Relaxed structures from a DFT study of vanadium on W's site beside a vacancy of Se in free-standing monolayer 2H-WSe2

They can include metastable forms and reference structures, such as a clean host or a free molecule. Learned potentials proposed many of the starting structures, and made any amorphous part.

A slab (Se71VW35, charge -1), relaxed in HSE06:
107
Lattice="19.7233 0 0 -9.8616 17.0809 0 0 0 19" pbc="T T F"
Se 0 1.836 7.746
Se -1.651 4.719 7.85
Se 1.651 4.719 7.85
Se 3.26 1.922 7.857
Se 6.565 1.904 7.912
Se 9.861 1.903 7.927
Se 13.158 1.904 7.912
Se 16.463 1.922 7.857
Se 4.932 4.745 7.908
Se 8.217 4.745 7.932
Se 11.506 4.745 7.932
Se 14.791 4.745 7.908
Se -3.29 7.583 7.907
Se 0 7.598 7.883
Se 3.29 7.583 7.908
Se 6.575 7.589 7.928
Se 9.861 7.589 7.936
Se 13.148 7.589 7.928
Se -4.935 10.436 7.921
Se -1.647 10.441 7.909
Se 1.647 10.441 7.909
Se 4.934 10.436 7.921
Se 8.218 10.434 7.926
Se 11.505 10.434 7.926
Se -6.582 13.286 7.902
Se -3.291 13.287 7.911
Se 0 13.289 7.912
Se 3.291 13.287 7.911
Se 6.582 13.286 7.902
Se 9.861 13.275 7.897
Se -8.268 16.141 7.862
Se -4.938 16.134 7.886
Se -1.646 16.137 7.913
Se 1.645 16.137 7.913
Se 4.938 16.134 7.886
Se 8.268 16.141 7.862
V 0 0.074 9.422
W 3.252 0.025 9.509
W 16.471 0.025 9.509
W -1.52 2.804 9.453
W 1.519 2.804 9.453
W 0 5.666 9.508
W 8.234 14.248 9.546
W 11.489 14.248 9.546
W 6.557 0.002 9.563
W 9.861 0.001 9.578
W 13.166 0.003 9.563
W 4.898 2.848 9.555
W 8.206 2.843 9.585
W 11.517 2.843 9.585
W 14.825 2.848 9.555
W -3.269 5.669 9.554
W 3.269 5.669 9.554
W 6.564 5.689 9.585
W 9.861 5.69 9.595
W 13.158 5.689 9.585
W -4.923 8.534 9.581
W -1.64 8.531 9.559
W 1.64 8.531 9.559
W 4.923 8.534 9.581
W 8.215 8.54 9.592
W 11.508 8.54 9.592
W -6.576 11.397 9.578
W -3.288 11.388 9.573
W 0 11.386 9.569
W 3.288 11.388 9.573
W 6.575 11.397 9.579
W 9.861 11.393 9.579
W -4.945 14.244 9.56
W -1.647 14.237 9.571
W 1.647 14.237 9.571
W 4.945 14.244 9.56
Se -8.318 16.245 11.117
Se 8.318 16.246 11.116
Se 3.153 1.904 11.162
Se 6.532 1.894 11.228
Se 9.861 1.895 11.241
Se 13.191 1.894 11.228
Se 16.571 1.904 11.162
Se -1.577 4.652 11.171
Se 1.576 4.652 11.171
Se 4.9 4.729 11.229
Se 8.207 4.738 11.249
Se 11.516 4.738 11.249
Se 14.823 4.729 11.229
Se 0 7.55 11.2
Se -3.265 7.563 11.225
Se 3.265 7.562 11.225
Se 6.563 7.588 11.247
Se 13.16 7.588 11.247
Se -4.929 10.441 11.237
Se -1.642 10.428 11.226
Se 1.642 10.428 11.226
Se 4.929 10.441 11.237
Se 8.216 10.45 11.244
Se 11.507 10.45 11.244
Se -6.595 13.318 11.224
Se -3.301 13.296 11.226
Se 0 13.287 11.23
Se 3.3 13.296 11.226
Se 6.595 13.319 11.224
Se 9.862 13.313 11.224
Se -1.659 16.137 11.229
Se 1.659 16.137 11.229
Se -4.984 16.157 11.202
Se 4.984 16.157 11.202
Se 9.861 7.592 11.254

A slab (Se71VW35, charge -1, net moment 2 μB), relaxed in HSE06:
107
Lattice="19.7233 0 0 -9.8616 17.0809 0 0 0 19" pbc="T T F"
Se 3.292 1.921 7.826
Se 16.43 1.922 7.824
Se -1.665 4.756 7.808
Se 1.664 4.754 7.809
Se -8.171 16.087 7.777
Se 8.171 16.086 7.776
Se -0.001 1.809 7.893
Se 6.576 1.906 7.886
Se 9.861 1.905 7.903
Se 13.146 1.907 7.884
Se 8.218 4.747 7.906
Se 11.504 4.748 7.905
Se 4.936 4.75 7.888
Se 14.786 4.751 7.886
Se -3.293 7.592 7.88
Se 0 7.602 7.862
Se 3.292 7.591 7.881
Se 6.575 7.591 7.899
Se 9.861 7.589 7.906
Se 13.147 7.591 7.899
Se -4.926 10.43 7.89
Se -1.644 10.441 7.88
Se 1.643 10.441 7.88
Se 4.926 10.43 7.89
Se 8.215 10.43 7.89
Se 11.508 10.43 7.89
Se -6.555 13.262 7.859
Se -3.279 13.282 7.881
Se 0 13.287 7.887
Se 3.279 13.282 7.88
Se 6.555 13.262 7.859
Se 9.861 13.274 7.862
Se -4.914 16.131 7.861
Se -1.639 16.136 7.887
Se 1.637 16.136 7.887
Se 4.913 16.13 7.86
V 9.861 16.913 9.344
W -1.599 2.883 9.427
W 1.598 2.882 9.429
W 3.281 0.028 9.478
W 6.572 0.003 9.539
W 13.151 0.003 9.538
W 16.441 0.028 9.476
W 4.91 2.848 9.531
W 14.812 2.849 9.529
W -3.268 5.687 9.532
W 0 5.67 9.489
W 3.267 5.686 9.534
W -1.644 8.537 9.534
W 1.644 8.537 9.534
W -6.568 11.386 9.545
W -3.283 11.387 9.546
W 0 11.386 9.544
W 3.282 11.386 9.546
W 6.568 11.386 9.545
W 9.861 11.389 9.539
W -8.196 14.235 9.495
W -4.933 14.232 9.528
W -1.644 14.236 9.546
W 1.643 14.237 9.546
W 4.933 14.231 9.527
W 8.197 14.236 9.495
W 9.861 0 9.555
W 8.209 2.848 9.561
W 11.513 2.848 9.561
W 6.569 5.696 9.56
W 9.861 5.693 9.568
W 13.153 5.696 9.559
W -4.925 8.535 9.553
W 4.924 8.535 9.554
W 8.215 8.542 9.561
W 11.508 8.542 9.561
Se 3.18 1.908 11.142
Se 16.542 1.909 11.139
Se -8.277 16.196 11.095
Se 8.275 16.197 11.095
Se 6.543 1.895 11.206
Se 9.862 1.897 11.218
Se 13.18 1.896 11.204
Se -1.592 4.691 11.165
Se 1.591 4.691 11.165
Se 4.906 4.735 11.201
Se 8.209 4.743 11.224
Se 11.514 4.743 11.224
Se 14.817 4.736 11.2
Se -3.271 7.575 11.202
Se 0 7.559 11.173
Se 3.27 7.575 11.203
Se 6.566 7.594 11.221
Se 9.861 7.596 11.224
Se 13.156 7.593 11.22
Se -4.926 10.44 11.209
Se -1.641 10.431 11.203
Se 1.64 10.431 11.203
Se 4.926 10.44 11.209
Se 8.219 10.453 11.209
Se 11.504 10.453 11.209
Se -6.585 13.303 11.19
Se -3.295 13.292 11.201
Se 0 13.285 11.205
Se 3.295 13.292 11.201
Se 6.584 13.304 11.19
Se 9.861 13.323 11.161
Se -4.967 16.149 11.17
Se -1.654 16.134 11.208
Se 1.654 16.134 11.208
Se 4.967 16.15 11.168

A slab (Se71VW35, charge -2, net moment 1 μB), relaxed in r2SCAN+rVV10:
107
Lattice="19.7951 0 0 -9.8975 17.143 0 0 0 19" pbc="T T F"
Se -0.002 1.827 7.74
Se -1.655 4.758 7.834
Se 1.655 4.756 7.835
Se -8.236 16.166 7.817
Se 8.236 16.167 7.817
Se 3.263 1.931 7.864
Se 6.588 1.909 7.918
Se 9.898 1.909 7.939
Se 13.207 1.909 7.919
Se 16.529 1.931 7.865
Se 4.947 4.76 7.911
Se 8.246 4.757 7.939
Se 11.549 4.757 7.939
Se 14.847 4.76 7.912
Se -3.3 7.615 7.903
Se 0 7.643 7.872
Se 3.3 7.614 7.903
Se 6.596 7.613 7.928
Se 9.897 7.61 7.936
Se 13.198 7.613 7.928
Se -4.945 10.47 7.916
Se -1.651 10.486 7.906
Se 1.651 10.486 7.906
Se 4.945 10.47 7.916
Se 8.244 10.466 7.918
Se 11.551 10.466 7.917
Se -6.587 13.32 7.888
Se -3.295 13.336 7.91
Se 0 13.341 7.916
Se 3.295 13.337 7.911
Se 6.586 13.321 7.888
Se 9.897 13.319 7.881
Se -4.945 16.194 7.887
Se -1.648 16.197 7.922
Se 1.649 16.198 7.922
Se 4.945 16.195 7.888
V 9.899 17.118 9.368
W 3.273 0.017 9.508
W 16.521 0.017 9.51
W -1.497 2.865 9.45
W 1.493 2.863 9.45
W 0 5.711 9.501
W -8.244 14.29 9.524
W 8.244 14.29 9.524
W 6.584 0 9.574
W 9.897 -0.001 9.592
W 13.211 0 9.575
W 4.911 2.857 9.558
W 8.233 2.851 9.598
W 11.561 2.851 9.598
W 14.883 2.857 9.56
W -3.274 5.698 9.553
W 3.273 5.697 9.553
W 6.584 5.71 9.591
W 9.897 5.709 9.603
W 13.21 5.71 9.591
W -4.938 8.565 9.581
W -1.646 8.57 9.557
W 1.645 8.57 9.557
W 4.937 8.565 9.581
W 8.243 8.569 9.592
W 11.551 8.569 9.592
W -6.593 11.432 9.574
W -3.297 11.431 9.575
W 0 11.431 9.573
W 3.297 11.431 9.575
W 6.593 11.432 9.574
W 9.898 11.43 9.568
W -4.956 14.291 9.56
W -1.652 14.289 9.58
W 1.651 14.289 9.58
W 4.956 14.291 9.56
Se -8.338 16.274 11.113
Se 8.34 16.274 11.114
Se 3.136 1.919 11.152
Se 6.548 1.9 11.242
Se 13.246 1.901 11.243
Se 16.659 1.92 11.154
Se -1.57 4.693 11.185
Se 1.569 4.691 11.185
Se 4.908 4.746 11.233
Se 14.886 4.747 11.233
Se -3.274 7.594 11.228
Se 0 7.591 11.201
Se 3.273 7.593 11.228
Se -4.945 10.478 11.24
Se -1.648 10.469 11.232
Se 1.647 10.469 11.232
Se 4.944 10.478 11.24
Se 8.247 10.49 11.24
Se 11.547 10.489 11.241
Se -3.313 13.342 11.235
Se 0 13.333 11.241
Se 3.312 13.342 11.235
Se -6.618 13.36 11.22
Se 6.618 13.36 11.221
Se 9.898 13.365 11.199
Se -5.002 16.211 11.209
Se -1.666 16.193 11.246
Se 1.665 16.193 11.246
Se 5.001 16.211 11.21
Se 9.897 1.902 11.257
Se 8.233 4.756 11.26
Se 11.561 4.757 11.26
Se 6.584 7.617 11.252
Se 9.897 7.621 11.258
Se 13.21 7.617 11.252

A slab (Se71VW35, charge -2, net moment 3 μB), relaxed in r2SCAN+rVV10:
107
Lattice="19.7951 0 0 -9.8975 17.143 0 0 0 19" pbc="T T F"
Se 3.348 1.904 7.785
Se 16.447 1.904 7.785
Se -1.663 4.794 7.789
Se 1.662 4.794 7.788
Se -8.219 16.166 7.792
Se 8.219 16.167 7.792
Se 0 1.855 7.928
Se 6.614 1.906 7.869
Se 9.897 1.906 7.888
Se 13.181 1.906 7.869
Se 4.955 4.768 7.871
Se 8.251 4.765 7.887
Se 11.544 4.765 7.888
Se 14.839 4.768 7.872
Se -3.304 7.628 7.867
Se 0 7.623 7.866
Se 3.304 7.629 7.867
Se 6.6 7.625 7.886
Se 9.897 7.624 7.895
Se 13.195 7.624 7.886
Se -4.946 10.476 7.885
Se -1.649 10.478 7.875
Se 1.648 10.478 7.875
Se 4.945 10.476 7.885
Se 8.246 10.48 7.884
Se 11.548 10.48 7.884
Se -6.584 13.322 7.857
Se -3.291 13.328 7.875
Se 0 13.331 7.881
Se 3.29 13.328 7.875
Se 6.584 13.322 7.858
Se 9.897 13.339 7.868
Se -4.93 16.183 7.855
Se -1.642 16.187 7.875
Se 1.642 16.187 7.876
Se 4.93 16.183 7.856
W 1.717 2.884 9.409
W 18.078 2.884 9.41
V 9.897 17.024 9.374
W 3.305 0.027 9.479
W 6.604 -0.002 9.531
W 16.49 0.027 9.48
W 4.941 2.843 9.515
W 14.854 2.843 9.515
W 8.245 2.858 9.548
W 11.549 2.858 9.548
W -3.279 5.715 9.515
W 0 5.683 9.49
W 3.278 5.716 9.514
W 6.598 5.718 9.544
W 13.196 5.718 9.545
W -4.944 8.57 9.546
W -1.652 8.571 9.532
W 1.652 8.571 9.532
W 4.943 8.57 9.546
W -6.593 11.436 9.544
W -3.293 11.429 9.544
W 0 11.424 9.543
W 3.292 11.429 9.544
W 6.593 11.436 9.544
W 9.897 11.438 9.539
W -8.223 14.3 9.504
W -4.946 14.28 9.527
W -1.649 14.285 9.543
W 1.648 14.285 9.543
W 4.945 14.28 9.528
W 8.223 14.301 9.504
W 0 17.138 9.546
W 3.293 17.141 9.531
W 9.897 5.715 9.555
W 8.244 8.579 9.553
W 11.55 8.579 9.553
Se -8.303 16.27 11.11
Se 8.303 16.271 11.11
Se 3.234 1.903 11.158
Se 6.578 1.902 11.197
Se 9.897 1.902 11.21
Se 13.216 1.902 11.198
Se 16.561 1.904 11.158
Se -1.621 4.695 11.154
Se 1.62 4.695 11.154
Se 4.925 4.751 11.18
Se 8.24 4.761 11.214
Se 11.554 4.761 11.214
Se 14.869 4.751 11.18
Se -3.287 7.601 11.199
Se 0 7.582 11.171
Se 3.286 7.601 11.199
Se 6.591 7.62 11.213
Se 9.897 7.626 11.215
Se 13.203 7.62 11.213
Se -4.945 10.479 11.208
Se -1.647 10.467 11.207
Se 1.646 10.467 11.207
Se 4.945 10.479 11.208
Se 8.248 10.494 11.209
Se 11.546 10.494 11.209
Se -3.304 13.338 11.204
Se 0 13.331 11.207
Se 3.303 13.338 11.204
Se -6.605 13.357 11.197
Se 6.605 13.357 11.197
Se 9.897 13.378 11.167
Se -4.974 16.204 11.17
Se -1.657 16.191 11.206
Se 1.656 16.191 11.207
Se 4.974 16.204 11.171

A slab (Se71VW35, charge -2, net moment 1 μB), relaxed in HSE06:
107
Lattice="19.7233 0 0 -9.8616 17.0809 0 0 0 19" pbc="T T F"
Se 0 1.819 7.747
Se -1.651 4.735 7.837
Se 1.651 4.735 7.838
Se -8.2 16.109 7.82
Se 8.2 16.109 7.82
Se 3.257 1.925 7.868
Se 6.566 1.904 7.92
Se 9.861 1.903 7.939
Se 13.157 1.904 7.92
Se 16.465 1.925 7.867
Se 4.932 4.744 7.913
Se 8.216 4.742 7.939
Se 11.507 4.742 7.939
Se 14.792 4.744 7.912
Se -3.289 7.585 7.904
Se 0 7.614 7.873
Se 3.288 7.585 7.904
Se 6.573 7.587 7.928
Se 9.862 7.584 7.936
Se 13.15 7.587 7.928
Se -4.927 10.432 7.917
Se -1.645 10.447 7.906
Se 1.645 10.447 7.906
Se 4.927 10.432 7.917
Se 8.214 10.429 7.918
Se 11.509 10.429 7.918
Se -6.562 13.273 7.89
Se -3.284 13.289 7.912
Se 0 13.293 7.917
Se 3.283 13.289 7.912
Se 6.562 13.273 7.89
Se 9.862 13.273 7.884
Se -4.925 16.137 7.891
Se -1.642 16.139 7.923
Se 1.642 16.139 7.923
Se 4.925 16.137 7.891
W -1.499 2.848 9.449
W 1.498 2.848 9.449
V 9.862 17.05 9.369
W 3.269 0.023 9.511
W 16.454 0.023 9.511
W 0 5.688 9.498
W -8.213 14.237 9.523
W 8.213 14.237 9.523
W 6.562 0.001 9.573
W 9.861 0 9.589
W 13.161 0.001 9.573
W 8.205 2.843 9.595
W 11.518 2.843 9.595
W 4.897 2.85 9.558
W 14.826 2.85 9.558
W -3.264 5.676 9.551
W 3.264 5.676 9.552
W 6.563 5.691 9.588
W 9.862 5.69 9.599
W 13.16 5.691 9.588
W -4.92 8.534 9.578
W -1.64 8.539 9.554
W 1.639 8.539 9.554
W 4.92 8.534 9.578
W 8.214 8.539 9.588
W 11.509 8.539 9.588
W -6.569 11.39 9.571
W -3.285 11.389 9.572
W 0 11.389 9.57
W 3.285 11.389 9.572
W 6.569 11.39 9.571
W 9.862 11.389 9.565
W -4.937 14.239 9.559
W -1.645 14.238 9.578
W 1.645 14.238 9.578
W 4.937 14.239 9.559
Se -8.305 16.213 11.111
Se 8.305 16.213 11.11
Se 3.134 1.915 11.152
Se 6.528 1.895 11.237
Se 13.195 1.895 11.236
Se 16.589 1.915 11.152
Se -1.564 4.673 11.177
Se 1.563 4.673 11.178
Se 4.894 4.732 11.229
Se 14.83 4.732 11.228
Se -3.262 7.566 11.221
Se 0 7.561 11.194
Se 3.262 7.566 11.222
Se 6.561 7.591 11.246
Se 13.162 7.591 11.245
Se -4.927 10.439 11.234
Se -1.641 10.43 11.225
Se 1.641 10.43 11.225
Se 4.926 10.44 11.234
Se 8.218 10.452 11.234
Se 11.505 10.452 11.234
Se -6.594 13.31 11.215
Se -3.3 13.293 11.229
Se 0 13.285 11.235
Se 3.3 13.293 11.229
Se 6.593 13.311 11.215
Se 9.862 13.318 11.195
Se -1.658 16.135 11.24
Se 1.658 16.135 11.24
Se -4.98 16.152 11.206
Se 4.98 16.153 11.206
Se 9.862 1.897 11.251
Se 8.205 4.741 11.253
Se 11.518 4.741 11.253
Se 9.862 7.595 11.251

A slab (Se71VW35, charge -2, net moment 3 μB), relaxed in HSE06:
107
Lattice="19.7233 0 0 -9.8616 17.0809 0 0 0 19" pbc="T T F"
Se 3.344 1.896 7.789
Se 16.379 1.896 7.786
Se -1.658 4.777 7.793
Se 1.658 4.777 7.794
Se -8.185 16.107 7.796
Se 8.186 16.107 7.795
Se 0 1.845 7.92
Se 6.593 1.898 7.875
Se 9.861 1.898 7.894
Se 13.13 1.898 7.874
Se 8.222 4.748 7.893
Se 11.501 4.748 7.892
Se 4.94 4.751 7.877
Se 14.783 4.751 7.875
Se -3.293 7.602 7.872
Se 0 7.594 7.871
Se 3.293 7.601 7.872
Se 6.577 7.597 7.892
Se 9.861 7.596 7.9
Se 13.146 7.597 7.891
Se -4.928 10.438 7.89
Se -1.642 10.44 7.882
Se 1.642 10.439 7.882
Se 4.928 10.437 7.89
Se 8.216 10.441 7.89
Se 11.507 10.442 7.89
Se -6.559 13.273 7.863
Se -3.278 13.279 7.882
Se 0 13.281 7.888
Se 3.278 13.278 7.882
Se 6.559 13.273 7.863
Se 9.862 13.291 7.874
Se -4.91 16.123 7.862
Se -1.636 16.127 7.882
Se 1.635 16.127 7.882
Se 4.909 16.122 7.86
W 1.716 2.866 9.406
W 18.007 2.867 9.404
V 9.862 16.961 9.375
W 3.299 0.028 9.483
W 16.425 0.029 9.48
W 4.928 2.834 9.517
W 11.506 2.847 9.55
W 14.795 2.834 9.515
W -3.27 5.695 9.514
W -0.001 5.662 9.492
W 3.269 5.695 9.515
W 6.576 5.697 9.547
W 13.147 5.697 9.546
W -4.926 8.538 9.548
W -1.646 8.538 9.534
W 1.646 8.538 9.535
W 4.926 8.539 9.549
W -6.569 11.394 9.546
W -3.281 11.386 9.548
W 0 11.382 9.547
W 3.28 11.386 9.547
W 6.569 11.394 9.546
W 9.862 11.396 9.541
W -8.193 14.247 9.506
W -4.927 14.228 9.531
W -1.642 14.232 9.547
W 1.642 14.232 9.546
W 4.927 14.228 9.53
W 8.193 14.247 9.505
W -3.279 17.078 9.534
W 0 17.075 9.549
W 3.279 17.078 9.533
W 8.217 2.847 9.55
W 9.861 5.695 9.557
W 8.215 8.547 9.555
W 11.508 8.548 9.555
Se -1.619 4.674 11.146
Se 1.617 4.675 11.147
Se -8.271 16.21 11.109
Se 8.27 16.21 11.108
Se 3.228 1.897 11.157
Se 6.557 1.895 11.196
Se 9.862 1.895 11.209
Se 13.167 1.895 11.195
Se 16.495 1.898 11.155
Se 4.909 4.734 11.178
Se 8.212 4.744 11.213
Se 11.512 4.744 11.212
Se 14.814 4.734 11.177
Se -3.275 7.572 11.196
Se 0 7.551 11.171
Se 3.275 7.572 11.197
Se 6.568 7.592 11.211
Se 9.862 7.598 11.214
Se 13.155 7.591 11.211
Se -4.928 10.44 11.207
Se -1.641 10.427 11.206
Se 1.641 10.427 11.206
Se 4.928 10.44 11.207
Se 8.219 10.456 11.208
Se 11.504 10.456 11.208
Se -6.582 13.308 11.196
Se -3.291 13.288 11.204
Se 0 13.281 11.207
Se 3.291 13.288 11.203
Se 6.582 13.308 11.195
Se 9.861 13.331 11.165
Se -4.954 16.145 11.171
Se -1.65 16.131 11.207
Se 1.65 16.131 11.206
Se 4.955 16.145 11.17

A slab (Se71VW35, charge -1), relaxed in HSE06:
107
Lattice="19.7233 0 0 -9.8616 17.0809 0 0 0 19" pbc="T T F"
Se 0 1.835 7.746
Se -1.651 4.719 7.849
Se 1.651 4.719 7.849
Se 3.261 1.922 7.857
Se 6.566 1.904 7.912
Se 9.862 1.903 7.928
Se 13.157 1.904 7.912
Se 16.462 1.922 7.857
Se 4.933 4.745 7.909
Se 8.218 4.745 7.932
Se 11.506 4.745 7.932
Se 14.791 4.745 7.909
Se -3.29 7.583 7.908
Se 0 7.598 7.883
Se 3.29 7.583 7.907
Se 6.575 7.589 7.929
Se 9.862 7.589 7.936
Se 13.148 7.589 7.929
Se -4.934 10.435 7.921
Se -1.647 10.44 7.909
Se 1.646 10.44 7.909
Se 4.934 10.435 7.921
Se 8.218 10.434 7.926
Se 11.505 10.434 7.926
Se -6.582 13.286 7.902
Se -3.291 13.287 7.911
Se 0 13.288 7.913
Se 3.291 13.287 7.911
Se 6.582 13.286 7.902
Se 9.861 13.274 7.897
Se -8.268 16.141 7.862
Se -4.938 16.134 7.887
Se -1.645 16.137 7.914
Se 1.645 16.137 7.914
Se 4.937 16.134 7.887
Se 8.267 16.141 7.862
V -0.001 0.074 9.422
W 3.252 0.025 9.509
W 16.471 0.024 9.509
W -1.52 2.803 9.452
W 1.52 2.804 9.452
W 0 5.666 9.508
W 8.234 14.248 9.546
W 11.488 14.248 9.546
W 6.557 0.002 9.564
W 9.862 0.001 9.579
W 13.166 0.002 9.564
W 4.898 2.848 9.555
W 8.206 2.843 9.586
W 11.517 2.843 9.586
W 14.825 2.848 9.555
W -3.269 5.669 9.554
W 3.269 5.669 9.554
W 6.565 5.689 9.585
W 9.862 5.69 9.595
W 13.159 5.689 9.585
W -4.923 8.534 9.581
W -1.64 8.531 9.559
W 1.64 8.531 9.559
W 4.923 8.534 9.581
W 8.215 8.54 9.592
W 11.508 8.54 9.592
W -6.576 11.397 9.579
W -3.288 11.388 9.574
W 0 11.386 9.569
W 3.288 11.388 9.574
W 6.575 11.396 9.579
W 9.862 11.393 9.579
W -4.945 14.244 9.56
W -1.647 14.237 9.572
W 1.647 14.237 9.572
W 4.944 14.244 9.56
Se -8.318 16.246 11.116
Se 8.317 16.245 11.117
Se 3.152 1.904 11.162
Se 6.532 1.894 11.228
Se 9.862 1.895 11.242
Se 13.191 1.894 11.228
Se 16.571 1.903 11.162
Se -1.576 4.651 11.17
Se 1.576 4.651 11.171
Se 4.9 4.729 11.229
Se 8.207 4.738 11.249
Se 11.516 4.738 11.249
Se 14.824 4.729 11.229
Se 0 7.549 11.199
Se -3.265 7.562 11.225
Se 3.265 7.562 11.225
Se 6.563 7.588 11.247
Se 13.161 7.588 11.247
Se -4.929 10.441 11.237
Se -1.642 10.428 11.226
Se 1.642 10.428 11.226
Se 4.929 10.441 11.237
Se 8.216 10.45 11.244
Se 11.507 10.45 11.244
Se -6.595 13.319 11.224
Se -3.301 13.296 11.227
Se 0 13.286 11.23
Se 3.3 13.295 11.227
Se 6.595 13.318 11.224
Se 9.861 13.313 11.224
Se -1.659 16.136 11.23
Se 1.659 16.136 11.23
Se -4.984 16.157 11.202
Se 4.984 16.157 11.202
Se 9.862 7.592 11.254

A slab (Se71VW35, charge +1, net moment 2 μB), relaxed in rev-vdW-DF2:
107
Lattice="19.8263 0 0 -9.9132 17.1701 0 0 0 19" pbc="T T F"
Se 0 1.853 7.718
Se 3.281 1.933 7.842
Se 16.545 1.932 7.843
Se -1.66 4.751 7.832
Se 1.66 4.752 7.831
Se 6.604 1.914 7.895
Se 9.913 1.913 7.915
Se 13.223 1.914 7.896
Se 4.959 4.769 7.894
Se 8.261 4.77 7.917
Se 11.566 4.77 7.917
Se 14.868 4.769 7.895
Se -3.307 7.625 7.891
Se 0 7.636 7.871
Se 3.307 7.625 7.89
Se 6.61 7.628 7.912
Se 9.913 7.628 7.923
Se 13.216 7.628 7.912
Se -4.96 10.488 7.909
Se -1.655 10.495 7.894
Se 1.655 10.495 7.894
Se 4.96 10.489 7.909
Se 8.262 10.488 7.912
Se 11.565 10.488 7.912
Se -6.609 13.35 7.882
Se -3.306 13.356 7.898
Se 0 13.357 7.899
Se 3.306 13.356 7.898
Se 6.609 13.351 7.882
Se 9.913 13.354 7.888
Se -8.303 16.224 7.857
Se -4.959 16.218 7.872
Se -1.653 16.222 7.899
Se 1.653 16.222 7.899
Se 4.959 16.218 7.873
Se 8.303 16.224 7.858
V 0.001 0.1 9.44
W 3.275 0.022 9.518
W 16.551 0.022 9.519
W -1.531 2.823 9.457
W 1.531 2.824 9.457
W 0 5.692 9.517
W 6.594 0.005 9.572
W 9.913 -0.001 9.587
W 13.232 0.005 9.573
W 4.928 2.858 9.562
W 8.248 2.859 9.593
W 11.578 2.859 9.594
W 14.898 2.858 9.563
W -3.286 5.703 9.561
W 3.286 5.704 9.56
W 6.6 5.72 9.592
W 9.913 5.718 9.603
W 13.227 5.72 9.593
W -4.95 8.574 9.589
W -1.65 8.577 9.567
W 1.65 8.577 9.567
W 4.95 8.574 9.588
W 8.256 8.584 9.6
W 11.57 8.584 9.6
W -3.303 11.448 9.582
W 0 11.443 9.577
W 3.303 11.448 9.582
W -6.613 11.458 9.587
W 6.613 11.458 9.587
W 9.913 11.458 9.588
W -8.256 14.316 9.557
W -4.971 14.318 9.568
W -1.655 14.313 9.579
W 1.655 14.313 9.58
W 4.971 14.318 9.569
W 8.256 14.316 9.557
Se -8.354 16.326 11.148
Se 8.355 16.326 11.148
Se 3.167 1.917 11.189
Se 16.66 1.917 11.19
Se -1.589 4.677 11.2
Se 1.59 4.677 11.199
Se 0 7.588 11.228
Se 9.914 13.389 11.25
Se -5.004 16.241 11.233
Se 5.004 16.241 11.234
Se 6.57 1.905 11.26
Se 9.913 1.906 11.271
Se 13.257 1.905 11.261
Se 4.926 4.753 11.255
Se 8.25 4.764 11.279
Se 11.576 4.764 11.28
Se 14.901 4.753 11.256
Se -3.283 7.603 11.256
Se 3.283 7.603 11.256
Se 6.598 7.626 11.278
Se 9.913 7.631 11.282
Se 13.229 7.626 11.279
Se -4.955 10.493 11.264
Se -1.65 10.482 11.258
Se 1.65 10.482 11.258
Se 4.955 10.493 11.264
Se 8.26 10.503 11.274
Se 11.566 10.503 11.274
Se -6.62 13.383 11.261
Se -3.316 13.365 11.257
Se 0 13.354 11.259
Se 3.316 13.365 11.257
Se 6.62 13.383 11.262
Se -1.667 16.221 11.261
Se 1.666 16.221 11.262

A slab (Se71VW35, net moment 1 μB), relaxed in rev-vdW-DF2:
107
Lattice="19.8263 0 0 -9.9132 17.1701 0 0 0 19" pbc="T T F"
Se 0 1.858 7.716
Se 3.282 1.933 7.846
Se 16.544 1.933 7.846
Se -1.66 4.747 7.839
Se 1.66 4.747 7.839
Se 6.601 1.914 7.903
Se 9.913 1.915 7.918
Se 13.226 1.914 7.903
Se 4.959 4.772 7.897
Se 8.262 4.77 7.921
Se 11.565 4.769 7.921
Se 14.867 4.772 7.897
Se -3.308 7.625 7.896
Se 0 7.638 7.874
Se 3.308 7.625 7.896
Se 6.609 7.629 7.918
Se 9.913 7.63 7.928
Se 13.217 7.629 7.918
Se -4.961 10.491 7.915
Se -1.654 10.495 7.898
Se 1.654 10.495 7.898
Se 4.961 10.492 7.915
Se 8.263 10.49 7.919
Se 11.563 10.49 7.919
Se -6.607 13.351 7.886
Se -3.308 13.357 7.904
Se 0 13.359 7.904
Se 3.308 13.357 7.904
Se 6.608 13.351 7.887
Se 9.913 13.36 7.902
Se -8.31 16.229 7.875
Se -4.961 16.222 7.88
Se -1.651 16.222 7.903
Se 1.651 16.222 7.903
Se 4.961 16.221 7.88
Se 8.31 16.229 7.875
W 3.272 0.027 9.524
W 16.554 0.027 9.524
V 0 0.129 9.461
W -1.529 2.813 9.46
W 1.529 2.813 9.459
W 0 5.695 9.519
W 6.598 0.001 9.576
W 9.913 0.001 9.59
W 13.228 0.001 9.576
W 4.925 2.864 9.567
W 8.248 2.859 9.597
W 11.578 2.859 9.597
W 14.901 2.864 9.567
W -3.286 5.702 9.563
W 3.286 5.702 9.563
W 6.601 5.719 9.595
W 9.913 5.721 9.606
W 13.226 5.719 9.596
W -4.949 8.577 9.592
W -1.651 8.576 9.57
W 1.651 8.576 9.57
W 4.949 8.577 9.592
W 8.255 8.585 9.604
W 11.571 8.585 9.604
W -3.301 11.448 9.585
W 0 11.446 9.58
W 3.301 11.448 9.585
W -6.615 11.46 9.592
W 6.615 11.46 9.592
W 9.913 11.459 9.595
W -8.245 14.316 9.566
W -4.972 14.319 9.573
W -1.656 14.314 9.583
W 1.656 14.314 9.583
W 4.972 14.319 9.574
W 8.246 14.316 9.566
Se 3.17 1.918 11.194
Se 16.656 1.919 11.194
Se -1.587 4.673 11.197
Se 1.587 4.673 11.197
Se 0 7.589 11.23
Se -5.004 16.244 11.235
Se 5.004 16.244 11.236
Se -8.354 16.327 11.155
Se 8.355 16.328 11.155
Se 6.568 1.905 11.261
Se 9.913 1.907 11.273
Se 13.258 1.905 11.261
Se 4.925 4.757 11.26
Se 8.251 4.763 11.281
Se 11.575 4.763 11.281
Se 14.901 4.757 11.26
Se -3.283 7.602 11.257
Se 3.283 7.602 11.257
Se 6.596 7.626 11.28
Se 9.913 7.632 11.284
Se 13.23 7.626 11.28
Se -4.954 10.495 11.267
Se -1.648 10.481 11.259
Se 1.648 10.481 11.259
Se 4.954 10.495 11.267
Se 8.261 10.503 11.278
Se 11.566 10.503 11.278
Se -6.615 13.382 11.27
Se -3.316 13.365 11.259
Se 0 13.356 11.261
Se 3.316 13.365 11.259
Se 6.615 13.382 11.27
Se 9.913 13.393 11.252
Se -1.664 16.221 11.264
Se 1.664 16.221 11.264
